Relaxed point defects in Zn2MgSe3 (Cmc21)

Each is one defect in a periodic cell, named by the atoms that it adds and removes. Nearby atoms may have rearranged, and its site needn't be the most stable one. Unless it was free, the lattice is the bulk crystal's, which may come from another functional.

One Se vacancy (Mg8Se23Zn16, charge +2), relaxed in r2SCAN:
47
Lattice="0 -7.0596 6.6511 0 -7.0596 -6.6511 12.2273 0 0" pbc="T T T"
Mg 0.001 -4.729 -4.365
Se 4.021 -9.468 -4.172
Se 8.206 -9.467 -4.172
Se 2.164 -5.971 -4.201
Se 10.066 -5.97 -4.202
Se 6.115 -5.811 -4.079
Se 0.002 -9.355 -4.011
Zn 4.077 -4.688 -3.362
Zn 8.151 -4.688 -3.362
Mg 6.113 -8.254 -3.313
Zn 2.1 -8.244 -3.325
Zn 10.128 -8.244 -3.328
Se 4.051 -11.716 -0.875
Se 8.177 -11.715 -0.875
Se 2.128 -8.219 -0.868
Se 10.105 -8.218 -0.871
Se 3.987 -4.617 -0.891
Se 8.243 -4.616 -0.892
Se 2.156 -1.145 -0.889
Se 10.073 -1.144 -0.889
Se 6.117 -8.284 -0.752
Se 6.114 -1.265 -0.773
Se 0 -11.841 -0.614
Mg 6.115 -5.812 -0.058
Zn 2.187 -12.98 -0.019
Mg 6.114 -12.95 0.013
Zn 10.04 -12.979 -0.019
Zn 4.104 -9.451 0.011
Zn 8.131 -9.45 0.012
Mg 0.002 -9.295 0.021
Zn 4.091 -2.348 0.054
Zn 8.137 -2.347 0.054
Zn 2.564 -6.153 0.198
Zn 9.663 -6.155 0.197
Mg 0 -1.761 0.194
Se 4.02 -9.463 2.459
Se 8.208 -9.462 2.46
Se 2.106 -5.921 2.516
Se 10.123 -5.922 2.516
Se 6.114 -5.809 2.513
Se 0.001 -9.3 2.585
Zn 2.092 -8.258 3.308
Zn 10.135 -8.259 3.308
Mg 6.113 -8.245 3.314
Zn 4.103 -4.691 3.335
Zn 8.126 -4.691 3.335
Mg 0 -4.739 3.399

One Se vacancy (Mg8Se23Zn16, charge -2), relaxed in r2SCAN:
47
Lattice="0 -7.0596 6.6511 0 -7.0596 -6.6511 12.2273 0 0" pbc="T T T"
Se 4.059 -9.484 -4.17
Se 8.275 -9.469 -4.217
Se 10.188 -5.889 -4.23
Se 0.211 -9.128 -4.135
Se 6.142 -5.824 -4.1
Mg 0.377 -4.877 -3.721
Zn 10.287 -8.227 -3.429
Zn 8.212 -4.7 -3.375
Mg 6.152 -8.268 -3.347
Zn 3.699 -5.49 -3.259
Zn 2.588 -7.663 -3.192
Se 0.077 -4.784 -0.953
Se 12.068 -11.755 -0.922
Se 8.131 -11.732 -0.892
Se 10.101 -8.172 -0.929
Se 8.208 -4.671 -0.89
Se 10.127 -1.132 -0.882
Se 3.875 -11.755 -0.762
Se 2.092 -8.22 -0.762
Se 3.987 -4.664 -0.827
Se 6.093 -1.264 -0.778
Se 2.122 -0.976 -0.781
Se 6.064 -8.315 -0.747
Zn 10.238 -5.853 -0.115
Mg 0.087 -2.315 -0.064
Mg 6.015 -12.922 -0.01
Zn 10.129 -12.915 -0.046
Zn 8.153 -9.41 -0.047
Mg 12.182 -9.393 -0.008
Mg 6.076 -5.853 0.013
Zn 3.975 -2.356 0.003
Zn 8.166 -2.357 -0.041
Zn 4.004 -9.48 0.136
Zn 2.067 -5.913 0.06
Zn 1.769 -12.64 0.697
Se 8.21 -9.432 2.434
Se 10.156 -5.888 2.378
Se 2.079 -5.921 2.513
Se 3.914 -9.684 2.576
Se 12.223 -9.342 2.571
Se 6.072 -5.867 2.595
Mg 0.009 -4.546 3.22
Mg 6 -8.377 3.298
Zn 10.189 -8.204 3.298
Zn 8.166 -4.732 3.285
Zn 2.088 -8.249 3.411
Zn 4.011 -4.691 3.431

One Se vacancy (Mg8Se23Zn16, charge -1, atomic moments summing to 0.5 μB), relaxed in r2SCAN:
47
Lattice="0 -7.0596 6.6511 0 -7.0596 -6.6511 12.2273 0 0" pbc="T T T"
Se 8.273 -9.482 -4.206
Se 4.009 -9.397 -4.155
Se 10.177 -5.899 -4.206
Se 0.194 -9.13 -4.088
Se 6.075 -5.829 -4.082
Mg 0.324 -4.892 -3.611
Zn 10.254 -8.228 -3.385
Zn 3.641 -5.287 -3.358
Mg 6.162 -8.277 -3.334
Zn 2.392 -7.601 -3.327
Zn 8.173 -4.698 -3.35
Se 8.169 -11.738 -0.879
Se 10.115 -8.193 -0.895
Se 0.053 -4.785 -0.911
Se 3.976 -4.66 -0.865
Se 8.21 -4.684 -0.872
Se 10.139 -1.143 -0.881
Se 12.15 -11.78 -0.795
Se 3.924 -11.74 -0.78
Se 2.12 -8.159 -0.843
Se 6.097 -1.274 -0.784
Se 2.117 -1.021 -0.791
Se 6.078 -8.329 -0.74
Zn 10.227 -5.878 -0.068
Mg 6.057 -12.938 -0.001
Zn 10.137 -12.944 -0.023
Zn 8.162 -9.424 -0.023
Mg 0.009 -9.347 -0.01
Mg 6.066 -5.858 -0.002
Zn 4.015 -2.367 0.022
Zn 8.172 -2.368 -0.033
Mg 0.056 -2.332 -0.017
Zn 4.003 -9.444 0.093
Zn 2.065 -5.884 0.055
Zn 1.914 -12.843 0.394
Se 8.208 -9.44 2.449
Se 10.182 -5.896 2.427
Se 3.899 -9.689 2.542
Se 2.082 -5.91 2.509
Se 0.033 -9.381 2.569
Se 6.056 -5.84 2.586
Mg 6.002 -8.363 3.288
Zn 10.201 -8.232 3.298
Zn 8.168 -4.745 3.295
Mg 0.031 -4.566 3.303
Zn 2.085 -8.231 3.373
Zn 4.005 -4.653 3.397

One Mg vacancy (Mg7Se24Zn16, charge -2), relaxed in r2SCAN:
47
Lattice="0 -7.0596 6.6511 0 -7.0596 -6.6511 12.2273 0 0" pbc="T T T"
Se 4.002 -9.45 -4.191
Se 8.22 -9.451 -4.189
Se 1.992 -5.865 -4.153
Se 10.226 -5.865 -4.151
Se 12.225 -9.33 -4.109
Se 6.106 -5.789 -4.08
Mg 6.111 -8.247 -3.35
Zn 2.044 -8.129 -3.364
Zn 10.181 -8.129 -3.364
Zn 8.258 -4.751 -3.368
Zn 3.957 -4.747 -3.364
Se 2.09 -8.2 -0.866
Se 10.132 -8.201 -0.867
Se 12.224 -4.803 -0.864
Se 4.001 -4.685 -0.865
Se 8.221 -4.686 -0.867
Se 2.091 -1.132 -0.867
Se 10.13 -1.135 -0.869
Se 12.222 -11.855 -0.787
Se 4.002 -11.734 -0.85
Se 8.219 -11.736 -0.85
Se 6.11 -8.328 -0.766
Se 6.111 -1.266 -0.759
Mg 6.109 -12.924 0.006
Zn 4.019 -9.423 0.014
Zn 8.201 -9.424 0.014
Zn 1.962 -5.862 -0.012
Mg 6.111 -5.859 -0.02
Zn 10.259 -5.863 -0.014
Zn 4.017 -2.382 -0.019
Zn 8.204 -2.385 -0.017
Mg 12.224 -2.425 -0.042
Zn 2.039 -12.974 0.095
Zn 10.179 -12.98 0.097
Mg 12.224 -9.416 0.077
Se 4.001 -9.453 2.476
Se 8.22 -9.455 2.474
Se 2.109 -5.923 2.467
Se 10.113 -5.921 2.465
Se 12.223 -9.426 2.603
Se 6.109 -5.803 2.564
Zn 1.96 -8.25 3.293
Mg 6.11 -8.273 3.313
Zn 10.258 -8.249 3.289
Zn 4.035 -4.689 3.339
Zn 8.184 -4.69 3.338
Mg 12.224 -4.713 3.305

One Mg vacancy (Mg7Se24Zn16, charge -1, atomic moments summing to 0.7 μB), relaxed in r2SCAN:
47
Lattice="0 -7.0596 6.6511 0 -7.0596 -6.6511 12.2273 0 0" pbc="T T T"
Se 3.983 -9.439 -4.189
Se 8.229 -9.448 -4.185
Se 2.037 -5.872 -4.167
Se 10.173 -5.886 -4.157
Se 12.222 -9.338 -4.11
Se 6.106 -5.789 -4.081
Mg 6.107 -8.256 -3.343
Zn 2.023 -8.151 -3.342
Zn 10.187 -8.161 -3.337
Zn 3.987 -4.711 -3.349
Zn 8.227 -4.72 -3.335
Se 3.999 -11.73 -0.855
Se 2.089 -8.197 -0.866
Se 10.131 -8.2 -0.857
Se 12.216 -4.809 -0.903
Se 3.999 -4.676 -0.865
Se 8.219 -4.68 -0.856
Se 2.097 -1.133 -0.866
Se 10.136 -1.141 -0.854
Se 0 -11.858 -0.782
Se 8.231 -11.735 -0.847
Se 6.113 -8.323 -0.764
Se 6.115 -1.261 -0.754
Mg 6.113 -12.919 -0.003
Mg -0.001 -9.416 0.046
Zn 4.033 -9.419 0.003
Zn 8.191 -9.423 0.01
Zn 1.968 -5.86 -0.033
Mg 6.107 -5.859 -0.007
Zn 10.254 -5.861 -0.02
Mg 0.006 -2.427 -0.044
Zn 4.031 -2.375 -0.015
Zn 8.195 -2.376 -0.009
Zn 2.043 -12.969 0.067
Zn 10.19 -12.969 0.073
Se 2.093 -5.938 2.448
Se 8.212 -9.453 2.474
Se 4.01 -9.444 2.465
Se 10.122 -5.948 2.459
Se 0.002 -9.417 2.588
Se 6.106 -5.783 2.575
Zn 1.991 -8.266 3.307
Mg 6.111 -8.253 3.322
Zn 10.226 -8.272 3.319
Zn 4.016 -4.691 3.334
Zn 8.195 -4.694 3.34
Mg 12.22 -4.727 3.31

One Zn vacancy (Mg8Se24Zn15, charge -2), relaxed in r2SCAN:
47
Lattice="0 -7.0596 6.6511 0 -7.0596 -6.6511 12.2273 0 0" pbc="T T T"
Se 2.119 -5.935 -4.267
Se 4 -9.454 -4.2
Se 8.218 -9.453 -4.19
Se 10.134 -5.914 -4.196
Se 0.02 -9.336 -4.094
Se 6.112 -5.792 -4.092
Mg 6.09 -8.249 -3.359
Zn 10.196 -8.221 -3.351
Mg 0.09 -4.764 -3.367
Zn 2.074 -8.12 -3.308
Zn 3.957 -4.744 -3.32
Zn 8.18 -4.706 -3.344
Se 8.166 -11.735 -0.85
Se 10.135 -8.19 -0.87
Se 8.229 -4.658 -0.863
Se 2.12 -1.067 -0.862
Se 10.14 -1.124 -0.851
Se 3.923 -11.745 -0.849
Se 6.122 -8.295 -0.78
Se 2.102 -8.205 -0.838
Se 0.005 -4.778 -0.771
Se 4.022 -4.686 -0.847
Se 6.104 -1.261 -0.752
Se 0.019 -11.876 -0.737
Zn 10.208 -12.874 -0.052
Mg 5.996 -12.887 -0.034
Mg 0.003 -9.479 -0.035
Zn 4.067 -9.507 -0.04
Zn 8.173 -9.422 -0.029
Zn 2.063 -5.914 0.024
Mg 6.118 -5.858 -0.002
Zn 10.191 -5.888 0.006
Zn 3.947 -2.358 -0.04
Mg 0.095 -2.294 -0.039
Zn 8.183 -2.336 -0.016
Se 4.027 -9.475 2.454
Se 8.219 -9.444 2.454
Se 2.112 -5.933 2.47
Se 10.137 -5.914 2.473
Se 12.224 -9.34 2.552
Se 6.12 -5.807 2.562
Mg 6.094 -8.264 3.332
Zn 10.188 -8.229 3.339
Zn 8.173 -4.699 3.34
Zn 2.081 -8.258 3.399
Mg 0.027 -4.717 3.412
Zn 4.054 -4.66 3.414

One Zn vacancy (Mg8Se24Zn15, charge -1, atomic moments summing to 0.7 μB), relaxed in r2SCAN:
47
Lattice="0 -7.0596 6.6511 0 -7.0596 -6.6511 12.2273 0 0" pbc="T T T"
Se 2.121 -5.937 -4.297
Se 3.996 -9.453 -4.188
Se 8.224 -9.456 -4.185
Se 10.135 -5.914 -4.189
Se 0.025 -9.331 -4.075
Se 6.109 -5.793 -4.076
Mg 6.101 -8.255 -3.353
Mg 0.091 -4.776 -3.362
Zn 10.191 -8.218 -3.343
Zn 2.072 -8.119 -3.309
Zn 3.959 -4.754 -3.326
Zn 8.184 -4.704 -3.339
Se 3.943 -11.767 -0.859
Se 8.174 -11.729 -0.856
Se 10.14 -8.194 -0.866
Se 3.997 -4.651 -0.856
Se 8.224 -4.671 -0.863
Se 2.138 -1.08 -0.889
Se 10.122 -1.123 -0.858
Se 6.09 -8.322 -0.772
Se 2.093 -8.194 -0.842
Se 0.011 -4.752 -0.769
Se 6.123 -1.261 -0.761
Se 0.012 -11.895 -0.741
Mg 6.034 -12.908 -0.007
Zn 10.189 -12.894 -0.029
Mg 0.003 -9.474 -0.017
Zn 4.027 -9.492 -0.019
Zn 8.172 -9.415 -0.025
Zn 2.054 -5.893 0.014
Mg 6.102 -5.856 -0.01
Zn 10.193 -5.885 0.001
Zn 8.186 -2.36 -0.002
Mg 0.048 -2.268 -0.005
Zn 4.012 -2.331 -0.011
Se 4.014 -9.48 2.459
Se 8.225 -9.45 2.452
Se 2.116 -5.913 2.458
Se 10.137 -5.919 2.466
Se 0.011 -9.341 2.571
Se 6.12 -5.81 2.555
Mg 6.106 -8.269 3.319
Zn 2.081 -8.222 3.345
Zn 10.185 -8.23 3.331
Zn 8.179 -4.703 3.332
Mg 0.014 -4.727 3.394
Zn 4.067 -4.674 3.388

One interstitial Se atom (Mg8Se25Zn16, charge -2), loosely relaxed in r2SCAN:
49
Lattice="0 -7.0596 6.6511 0 -7.0596 -6.6511 12.2273 0 0" pbc="T T T"
Se 0.017 -7.323 -4.694
Se 3.941 -9.369 -4.177
Se 8.274 -9.364 -4.177
Se 6.117 -5.747 -4.113
Se 2.455 -5.604 -4.054
Se 9.79 -5.619 -4.057
Mg 0.009 -4.917 -3.527
Zn 1.725 -8.472 -3.418
Zn 10.474 -8.413 -3.441
Mg 6.105 -8.187 -3.37
Zn 4.278 -4.42 -3.27
Zn 7.964 -4.443 -3.26
Se 3.975 -11.681 -0.891
Se 8.255 -11.682 -0.89
Se 2.063 -8.183 -0.941
Se 10.162 -8.178 -0.945
Se 0.002 -4.711 -0.871
Se 2.091 -1.128 -0.869
Se 10.134 -1.133 -0.87
Se 6.114 -8.25 -0.803
Se 4.05 -4.596 -0.811
Se 8.183 -4.598 -0.804
Se 6.112 -1.164 -0.717
Se 0.002 -11.936 -0.626
Zn 4.032 -9.374 -0.061
Zn 8.197 -9.374 -0.061
Mg 12.223 -9.434 -0.064
Zn 2.008 -5.862 -0.101
Zn 10.227 -5.864 -0.093
Mg 6.114 -12.8 -0.019
Mg 6.113 -5.818 0.039
Zn 4.028 -2.303 0.018
Zn 8.192 -2.303 0.02
Zn 2.086 -12.959 0.229
Zn 10.144 -12.964 0.219
Mg 12.226 -2.322 0.322
Se 4.157 -9.273 2.414
Se 8.074 -9.295 2.416
Se 2.205 -6.078 2.384
Se 10.015 -6.088 2.386
Se 0 -9.378 2.532
Se 6.116 -5.612 2.587
Se 12.202 -3.211 2.783
Zn 2.102 -8.34 3.33
Zn 10.124 -8.35 3.33
Zn 3.964 -4.613 3.3
Zn 8.267 -4.609 3.301
Mg 6.121 -8.008 3.382
Mg 12.223 -5.497 3.544

One interstitial Se atom (Mg8Se25Zn16, charge -1, atomic moments summing to 0.7 μB), loosely relaxed in r2SCAN:
49
Lattice="0 -7.0596 6.6511 0 -7.0596 -6.6511 12.2273 0 0" pbc="T T T"
Se 0.618 -7.111 -4.416
Se 3.971 -9.442 -4.215
Se 8.246 -9.368 -4.143
Se 6.009 -5.817 -4.096
Se 9.856 -5.837 -4.123
Zn 10.387 -8.18 -3.364
Mg 12.133 -4.774 -3.379
Mg 6.084 -8.261 -3.332
Zn 7.976 -4.64 -3.285
Zn 4.163 -4.509 -3.267
Zn 1.851 -8.724 -3.216
Se 4.042 -11.715 -0.973
Se 8.212 -11.699 -0.855
Se 10.203 -8.197 -0.874
Se 2.139 -1.146 -0.918
Se 12.148 -11.955 -0.755
Se 2.106 -8.284 -0.824
Se 6.129 -8.31 -0.777
Se 4.003 -4.68 -0.849
Se 8.195 -4.653 -0.839
Se 12.222 -4.705 -0.793
Se 10.129 -1.162 -0.787
Se 6.137 -1.233 -0.713
Zn 2.069 -12.963 -0.056
Zn 1.981 -5.924 -0.086
Mg 6.098 -12.88 -0.01
Zn 4.087 -9.467 0.039
Zn 8.218 -9.381 -0.028
Mg 6.113 -5.872 -0.011
Zn 10.209 -5.892 -0.048
Zn 4.052 -2.364 -0.027
Zn 10.095 -12.99 0.102
Mg 0.014 -9.503 0.052
Zn 8.182 -2.379 0.069
Mg 0.063 -2.199 0.257
Se 2.214 -11.839 2.092
Se 2.14 -6.009 2.395
Se 9.941 -6.047 2.415
Se 8.155 -9.446 2.453
Se 4.21 -9.248 2.489
Se 6.149 -5.692 2.536
Se 12.134 -9.268 2.614
Se 12.031 -2.933 2.7
Zn 4.049 -4.682 3.244
Zn 2.096 -8.307 3.272
Zn 8.199 -4.585 3.339
Zn 10.076 -8.271 3.399
Mg 6.236 -8.073 3.389
Mg 12.134 -5.295 3.399

One interstitial Mg atom (Mg9Se24Zn16, charge +1, atomic moments summing to 0.5 μB), loosely relaxed in r2SCAN:
49
Lattice="0 -7.0596 6.6511 0 -7.0596 -6.6511 12.2273 0 0" pbc="T T T"
Se 4.038 -9.467 -4.203
Se 8.25 -9.47 -4.186
Se 2.15 -5.929 -4.204
Se 10.147 -5.916 -4.196
Se 6.121 -5.81 -4.094
Se 0.037 -9.34 -4.049
Mg 6.137 -8.271 -3.379
Zn 2.119 -8.223 -3.367
Zn 10.189 -8.278 -3.269
Mg 0.09 -4.778 -3.265
Zn 8.136 -4.752 -3.255
Zn 4.074 -4.689 -3.318
Se 4.019 -11.726 -0.872
Se 8.23 -11.739 -0.852
Se 2.234 -8.124 -0.911
Se 4.033 -4.631 -0.873
Se 10.154 -1.249 -0.875
Se 2.116 -1.14 -0.85
Se 0.008 -11.848 -0.751
Se 6.08 -8.277 -0.807
Se 10.143 -8.277 -0.794
Se 8.245 -4.711 -0.829
Se 0.014 -4.818 -0.728
Se 6.14 -1.258 -0.744
Zn 10.178 -13.127 -0.081
Zn 8.029 -9.372 -0.055
Mg 0.206 -9.32 -0.13
Zn 2.09 -12.964 -0.008
Mg 6.102 -12.93 -0.004
Zn 4.081 -9.455 0.003
Zn 2.113 -5.853 0.014
Zn 10.19 -5.943 0.021
Mg 6.102 -5.842 0.01
Mg 0.06 -2.375 0.043
Zn 4.071 -2.352 0.003
Zn 8.162 -2.414 0.015
Mg 10.191 -10.627 1.153
Se 4.012 -9.464 2.448
Se 8.186 -9.461 2.493
Se 12.225 -9.374 2.507
Se 2.131 -5.937 2.46
Se 10.137 -5.921 2.482
Se 6.116 -5.813 2.567
Zn 10.185 -8.189 3.335
Mg 0.039 -4.741 3.313
Zn 4.064 -4.689 3.321
Zn 8.166 -4.702 3.312
Zn 2.101 -8.216 3.351
Mg 6.052 -8.231 3.361

Se in place of one Mg atom (Mg7Se25Zn16, charge +2), relaxed in r2SCAN:
48
Lattice="0 -7.0596 6.6511 0 -7.0596 -6.6511 12.2273 0 0" pbc="T T T"
Se 4.001 -9.454 -4.184
Se 8.225 -9.456 -4.185
Se 2.18 -5.981 -4.172
Se 10.047 -5.98 -4.169
Se 0.001 -9.379 -4.112
Se 6.112 -5.831 -4.102
Zn 2.044 -8.333 -3.281
Mg 6.113 -8.277 -3.312
Zn 10.183 -8.341 -3.279
Se 12.22 -4.718 -3.338
Zn 4.135 -4.646 -3.279
Zn 8.086 -4.647 -3.273
Se 4.01 -11.743 -0.868
Se 8.219 -11.743 -0.864
Se 4.028 -4.662 -0.85
Se 6.114 -8.337 -0.754
Se 2.099 -8.244 -0.844
Se 10.129 -8.24 -0.843
Se 0.005 -4.821 -0.785
Se 8.205 -4.664 -0.845
Se 6.114 -1.276 -0.765
Se 2.128 -1.142 -0.843
Se 10.102 -1.142 -0.84
Se 0.002 -11.872 -0.733
Zn 2.072 -12.952 -0.051
Zn 10.158 -12.952 -0.051
Mg 6.113 -12.949 -0.024
Zn 4.076 -9.46 -0.01
Zn 8.152 -9.459 -0.008
Mg 12.226 -9.434 -0.019
Zn 2.175 -5.971 -0.023
Zn 10.062 -5.967 -0.015
Mg 6.115 -5.895 0.016
Zn 4.079 -2.368 0.02
Zn 8.149 -2.368 0.019
Mg 0.001 -2.268 -0.023
Se 2.083 -5.937 2.427
Se 10.142 -5.94 2.436
Se 4.023 -9.463 2.451
Se 8.207 -9.466 2.454
Se 0 -9.291 2.631
Se 6.113 -5.794 2.575
Mg 6.114 -8.244 3.325
Zn 4.052 -4.7 3.323
Zn 8.175 -4.701 3.325
Zn 2.192 -8.185 3.378
Zn 10.04 -8.191 3.379
Mg -0.001 -4.754 3.351

Se in place of one Mg atom (Mg7Se25Zn16, charge -2), relaxed in r2SCAN:
48
Lattice="0 -7.0596 6.6511 0 -7.0596 -6.6511 12.2273 0 0" pbc="T T T"
Se 3.783 -6.264 -4.308
Se 1.347 -6.084 -4.253
Se 10.424 -5.903 -4.164
Se 3.804 -9.606 -4.135
Se 11.956 -9.486 -4.144
Se 7.993 -9.357 -4.088
Se 6.643 -5.696 -3.941
Zn 1.75 -8.363 -3.382
Mg 5.775 -8.081 -3.335
Zn 10.014 -8.143 -3.338
Zn 8.666 -4.562 -3.223
Zn 4.57 -4.396 -3.146
Se 12.033 -11.774 -0.866
Se 3.795 -11.743 -0.853
Se 1.993 -8.192 -0.902
Se 12.164 -4.814 -0.872
Se 2.003 -1.176 -0.886
Se 8.025 -11.733 -0.771
Se 6.011 -8.292 -0.755
Se 10.019 -8.163 -0.846
Se 4.019 -4.621 -0.789
Se 8.247 -4.581 -0.773
Se 10.043 -1.087 -0.832
Se 6.022 -1.187 -0.664
Zn 1.924 -5.86 -0.075
Mg 12.118 -2.431 -0.062
Zn 1.734 -13.012 -0.025
Zn 3.941 -9.425 -0.033
Zn 8.098 -9.416 0.029
Mg 6.128 -5.834 0.009
Zn 10.043 -12.918 0.092
Mg 12.122 -9.361 0.068
Zn 10.211 -5.847 0.057
Zn 3.961 -2.335 0.079
Zn 8.118 -2.296 0.108
Mg 5.838 -12.876 0.256
Se 2.018 -6.015 2.417
Se 8.209 -9.377 2.509
Se 4.038 -9.341 2.464
Se 9.971 -5.896 2.506
Se 12.138 -9.423 2.596
Se 6.068 -5.769 2.589
Mg 12.134 -4.821 3.249
Zn 1.906 -8.315 3.293
Zn 10.209 -8.182 3.325
Zn 3.93 -4.808 3.35
Mg 6.121 -8.178 3.407
Zn 8.077 -4.596 3.424

Se in place of one Mg atom (Mg7Se25Zn16, charge -4), loosely relaxed in r2SCAN:
48
Lattice="0 -7.0596 6.6511 0 -7.0596 -6.6511 12.2273 0 0" pbc="T T T"
Se 3.862 -6.904 -4.545
Se 10.249 -5.932 -4.204
Se 8.075 -9.417 -4.114
Se 12.21 -9.215 -4.084
Se 1.135 -5.25 -3.999
Se 6.532 -5.593 -3.824
Mg 5.876 -8.118 -3.446
Zn 10.051 -8.149 -3.37
Zn 1.75 -7.556 -3.433
Zn 3.448 -4.77 -3.426
Zn 8.549 -4.59 -3.285
Se 2.003 -8.148 -0.952
Se 3.909 -4.708 -0.951
Se 10.026 -8.151 -0.857
Se 3.904 -11.786 -0.824
Se 7.992 -11.758 -0.787
Se 12.12 -11.785 -0.82
Se 6.025 -8.329 -0.814
Se 8.256 -4.594 -0.774
Se 2.049 -1.125 -0.808
Se 10.058 -1.075 -0.829
Se 12.181 -4.767 -0.684
Se 6.038 -1.267 -0.729
Mg 6.075 -5.841 -0.177
Zn 3.938 -9.443 -0.095
Zn 8.092 -9.427 0.005
Mg 12.147 -9.353 0.037
Zn 1.967 -5.885 0.047
Mg 12.173 -2.344 -0.004
Zn 10.053 -12.878 0.059
Zn 10.189 -5.837 0.091
Zn 3.981 -2.471 0.132
Zn 8.121 -2.314 0.076
Mg 5.862 -12.987 0.402
Zn 1.946 -12.932 0.398
Se 3.921 -9.501 2.417
Se 8.279 -9.357 2.474
Se 2.055 -6.025 2.51
Se 6.188 -6.042 2.474
Se 4.136 -2.893 2.5
Se 12.067 -9.221 2.566
Se 10.077 -5.731 2.553
Mg 6.071 -8.443 3.35
Zn 10.171 -8.024 3.339
Mg 0.055 -4.609 3.296
Zn 1.91 -8.318 3.359
Zn 4.131 -5.048 3.367
Zn 8.024 -4.663 3.397

Se in place of one Mg atom (Mg7Se25Zn16, charge +1, atomic moments summing to 0.7 μB), loosely relaxed in r2SCAN:
48
Lattice="0 -7.0596 6.6511 0 -7.0596 -6.6511 12.2273 0 0" pbc="T T T"
Se 4.016 -9.476 -4.193
Se 8.221 -9.459 -4.193
Se 2.148 -5.967 -4.188
Se 9.995 -6.029 -4.222
Se 0.026 -9.366 -4.073
Se 6.094 -5.83 -4.102
Mg 6.111 -8.273 -3.327
Zn 10.19 -8.339 -3.283
Zn 2.086 -8.243 -3.32
Zn 4.054 -4.709 -3.321
Zn 8.098 -4.693 -3.309
Se 11.815 -4.487 -3.164
Se 4.019 -11.748 -0.865
Se 8.219 -11.747 -0.863
Se 2.125 -8.248 -0.863
Se 4.046 -4.683 -0.868
Se 8.222 -4.682 -0.866
Se 10.12 -1.169 -0.865
Se 6.127 -8.34 -0.764
Se 10.129 -8.223 -0.841
Se 6.124 -1.285 -0.769
Se 2.13 -1.163 -0.849
Se 0.022 -11.892 -0.742
Se 0.039 -4.826 -0.656
Zn 10.173 -12.975 -0.077
Mg 0.015 -9.44 -0.054
Zn 2.096 -12.983 0.021
Mg 6.114 -12.956 -0.017
Zn 4.083 -9.46 -0.004
Zn 8.163 -9.459 -0.001
Zn 2.188 -5.982 -0.018
Mg 6.13 -5.896 0.004
Zn 10.108 -5.937 0.013
Zn 4.079 -2.395 0.007
Zn 8.164 -2.39 0.003
Mg 0.011 -2.291 0.022
Se 2.109 -5.936 2.438
Se 4.037 -9.481 2.456
Se 8.231 -9.477 2.46
Se 10.119 -5.907 2.463
Se 0.021 -9.181 2.556
Se 6.116 -5.816 2.569
Mg 6.129 -8.27 3.319
Zn 10.099 -8.181 3.339
Mg 0.013 -4.756 3.345
Zn 4.064 -4.705 3.33
Zn 8.155 -4.69 3.331
Zn 2.196 -8.196 3.368

Se in place of one Mg atom (Mg7Se25Zn16, charge -1, atomic moments summing to 0.7 μB), loosely relaxed in r2SCAN:
48
Lattice="0 -7.0596 6.6511 0 -7.0596 -6.6511 12.2273 0 0" pbc="T T T"
Se 10.193 -5.878 -4.257
Se 0.86 -5.322 -4.332
Se 3.006 -6.376 -4.232
Se 4.097 -9.611 -4.104
Se 8.253 -9.453 -4.148
Se 0.059 -9.219 -4.112
Se 6.308 -5.807 -3.996
Mg 6.145 -8.275 -3.275
Zn 10.196 -8.136 -3.343
Zn 8.352 -4.646 -3.285
Zn 2.172 -8.407 -3.148
Zn 4.293 -4.65 -3.12
Se 11.95 -11.722 -1.057
Se 10.047 -8.149 -0.879
Se 10.068 -1.118 -0.851
Se 3.83 -11.745 -0.783
Se 8.045 -11.708 -0.828
Se 12.184 -4.77 -0.756
Se 8.182 -4.639 -0.827
Se 2.027 -1.067 -0.825
Se 6.042 -8.308 -0.707
Se 2.052 -8.218 -0.745
Se 3.968 -4.636 -0.732
Se 6.048 -1.241 -0.681
Zn 1.654 -12.832 -0.059
Zn 10.041 -12.916 -0.041
Zn 8.135 -9.403 0.016
Mg 12.115 -9.39 0.015
Zn 1.934 -5.867 0.026
Zn 10.179 -5.845 -0.001
Zn 8.146 -2.35 0.041
Mg 12.184 -2.357 -0.036
Mg 5.954 -12.912 0.104
Zn 4.002 -9.457 0.083
Mg 6.089 -5.849 0.052
Zn 3.96 -2.318 0.089
Se 8.195 -9.43 2.484
Se 2.082 -5.976 2.493
Se 10.044 -5.942 2.45
Se 3.989 -9.487 2.556
Se 12.166 -9.372 2.561
Se 6.109 -5.85 2.621
Mg 12.169 -4.67 3.054
Zn 10.173 -8.231 3.339
Zn 1.948 -8.285 3.355
Mg 6.096 -8.28 3.394
Zn 4.03 -4.82 3.415
Zn 8.153 -4.692 3.376

Se in place of one Mg atom (Mg7Se25Zn16, charge -3, atomic moments summing to 0.7 μB), loosely relaxed in r2SCAN:
48
Lattice="0 -7.0596 6.6511 0 -7.0596 -6.6511 12.2273 0 0" pbc="T T T"
Se 4.133 -6.582 -4.375
Se 8.124 -9.484 -4.112
Se 12.188 -9.25 -4.086
Se 6.976 -5.979 -4.09
Se 10.356 -5.846 -4.148
Se 1.199 -5.597 -4.078
Zn 2.065 -7.902 -3.483
Mg 5.939 -8.218 -3.38
Zn 10.078 -8.118 -3.365
Zn 3.33 -4.61 -3.316
Zn 8.586 -4.507 -3.215
Se 2.012 -8.155 -0.932
Se 10.021 -8.154 -0.855
Se 3.877 -4.661 -0.895
Se 3.885 -11.752 -0.823
Se 12.086 -11.774 -0.824
Se 8.03 -11.745 -0.823
Se 6.013 -8.322 -0.77
Se 12.151 -4.766 -0.762
Se 8.203 -4.597 -0.779
Se 2.011 -1.093 -0.794
Se 10.033 -1.073 -0.811
Se 6.002 -1.269 -0.735
Mg 6.038 -5.839 -0.121
Zn 3.916 -9.418 -0.04
Zn 8.096 -9.432 0.001
Mg 12.142 -9.348 0.048
Zn 1.908 -5.879 0.027
Mg 12.134 -2.364 0.008
Zn 10.048 -12.88 0.099
Zn 10.178 -5.842 0.062
Zn 3.934 -2.403 0.093
Zn 8.092 -2.305 0.087
Zn 1.889 -12.91 0.24
Mg 5.91 -12.974 0.281
Se 3.88 -9.443 2.461
Se 8.21 -9.349 2.484
Se 1.986 -5.981 2.494
Se 6.077 -5.913 2.506
Se 10.067 -5.844 2.52
Se 3.917 -2.696 2.517
Se 12.1 -9.356 2.597
Mg 12.185 -4.623 3.291
Zn 1.854 -8.253 3.36
Mg 6.029 -8.337 3.352
Zn 10.197 -8.125 3.352
Zn 3.996 -4.905 3.369
Zn 8.073 -4.708 3.375
